Relaxed structures: P63/mmc Co(0001) on Fm-3m NiSi2(111)

7 cells of Co(0001) on 3 of NiSi2(111), with [5-4-10] along [1-21]; the film is strained by +0.9% and +0.9% in the plane and −1.0% along its normal. The learned potential PET-MAD placed the film on the substrate, for up to three pairs of terminations. DFT then relaxed up to 6 Å on each side of the interface, with the rest of the substrate held and the rest of the film rigid, and the same atoms of each slab alone.

The interface (Co42Ni12Si24), relaxed in r2SCAN+rVV10:
78
Lattice="0 6.5824 0 -5.7006 -3.2912 0 0 0 35.84" pbc="T T F"
Si -1.903 -1.093 6.703
Si -3.804 2.198 6.703
Si -0.003 2.198 6.703
Ni -3.804 0.004 7.463
Ni -0.004 0.004 7.463
Ni -1.904 3.296 7.463
Si -3.804 -2.189 8.184
Si -1.903 1.102 8.184
Si -0.003 4.393 8.184
Si -3.803 0.001 9.751
Si -0.003 0.001 9.751
Si -1.903 3.292 9.751
Ni -3.803 -2.193 10.548
Ni -1.903 1.099 10.548
Ni -0.003 4.39 10.548
Si -1.902 -1.096 11.297
Si -3.802 2.196 11.297
Si -0.002 2.196 11.297
Si -5.698 1.095 12.85
Si -3.799 4.387 12.849
Si -1.898 1.095 12.852
Ni -3.8 2.197 13.609
Ni 0 2.193 13.614
Ni -1.899 5.479 13.608
Si -3.797 0.005 14.385
Si -0.008 -0.003 14.392
Si -1.901 3.287 14.403
Si -3.805 2.199 15.949
Si -5.699 -1.1 15.952
Si -1.901 5.47 15.951
Ni -3.793 0.007 16.643
Ni -1.898 3.279 16.68
Ni -0.013 6.573 16.658
Si -5.686 1.074 17.394
Si -1.897 1.092 17.409
Si -3.815 -2.183 17.453
Co -4.101 -0.678 19.247
Co -1.62 -0.265 19.286
Co -3.338 1.602 19.26
Co -0.879 2.18 19.261
Co -4.973 3.517 19.269
Co -2.468 3.955 19.285
Co -0.047 4.473 19.526
Co -5.194 -1.627 21.201
Co -2.752 -1.207 21.21
Co -1.946 1.171 21.189
Co -3.608 3.043 21.207
Co -4.355 0.672 21.288
Co -1.163 3.502 21.299
Co -0.317 5.911 21.307
Co -4.125 -0.723 23.288
Co -1.694 -0.244 23.287
Co -3.301 1.645 23.282
Co -0.859 2.092 23.284
Co -4.928 3.518 23.289
Co -2.498 3.991 23.287
Co -0.049 4.456 23.293
Co -5.207 -1.657 25.244
Co -2.764 -1.186 25.244
Co -4.393 0.694 25.244
Co -1.95 1.165 25.244
Co -3.578 3.045 25.244
Co -1.135 3.515 25.244
Co -0.321 5.866 25.244
Co -4.121 -0.716 27.226
Co -1.678 -0.246 27.226
Co -3.307 1.635 27.226
Co -0.864 2.105 27.226
Co -4.936 3.515 27.226
Co -2.493 3.986 27.226
Co -0.05 4.456 27.226
Co -5.207 -1.657 29.208
Co -2.764 -1.186 29.208
Co -4.393 0.694 29.208
Co -1.95 1.165 29.208
Co -3.578 3.045 29.208
Co -1.135 3.515 29.208
Co -0.321 5.866 29.208

The strained slab of P63/mmc Co(0001) alone (Co42), relaxed in r2SCAN+rVV10:
42
Lattice="0 6.5824 0 -5.7006 -3.2912 0 0 0 23.04" pbc="T T F"
Co -4.122 -0.716 6.593
Co -1.679 -0.246 6.593
Co -3.308 1.635 6.593
Co -0.865 2.105 6.593
Co -4.936 3.516 6.593
Co -2.493 3.986 6.593
Co -0.05 4.456 6.593
Co -5.203 -1.659 8.504
Co -2.76 -1.189 8.504
Co -4.389 0.692 8.504
Co -1.946 1.162 8.504
Co -3.574 3.043 8.504
Co -1.131 3.513 8.504
Co -0.317 5.864 8.504
Co -4.123 -0.717 10.555
Co -1.68 -0.247 10.555
Co -3.309 1.634 10.555
Co -0.866 2.104 10.555
Co -4.938 3.515 10.555
Co -2.495 3.985 10.555
Co -0.051 4.455 10.555
Co -5.205 -1.661 12.511
Co -2.762 -1.19 12.511
Co -4.391 0.69 12.511
Co -1.948 1.161 12.511
Co -3.576 3.041 12.511
Co -1.133 3.511 12.511
Co -0.319 5.862 12.511
Co -4.119 -0.72 14.493
Co -1.676 -0.25 14.493
Co -3.305 1.631 14.493
Co -0.862 2.101 14.493
Co -4.934 3.511 14.493
Co -2.49 3.982 14.493
Co -0.047 4.452 14.493
Co -5.205 -1.661 16.475
Co -2.762 -1.19 16.475
Co -4.391 0.69 16.475
Co -1.948 1.161 16.475
Co -3.576 3.041 16.475
Co -1.133 3.511 16.475
Co -0.319 5.862 16.475
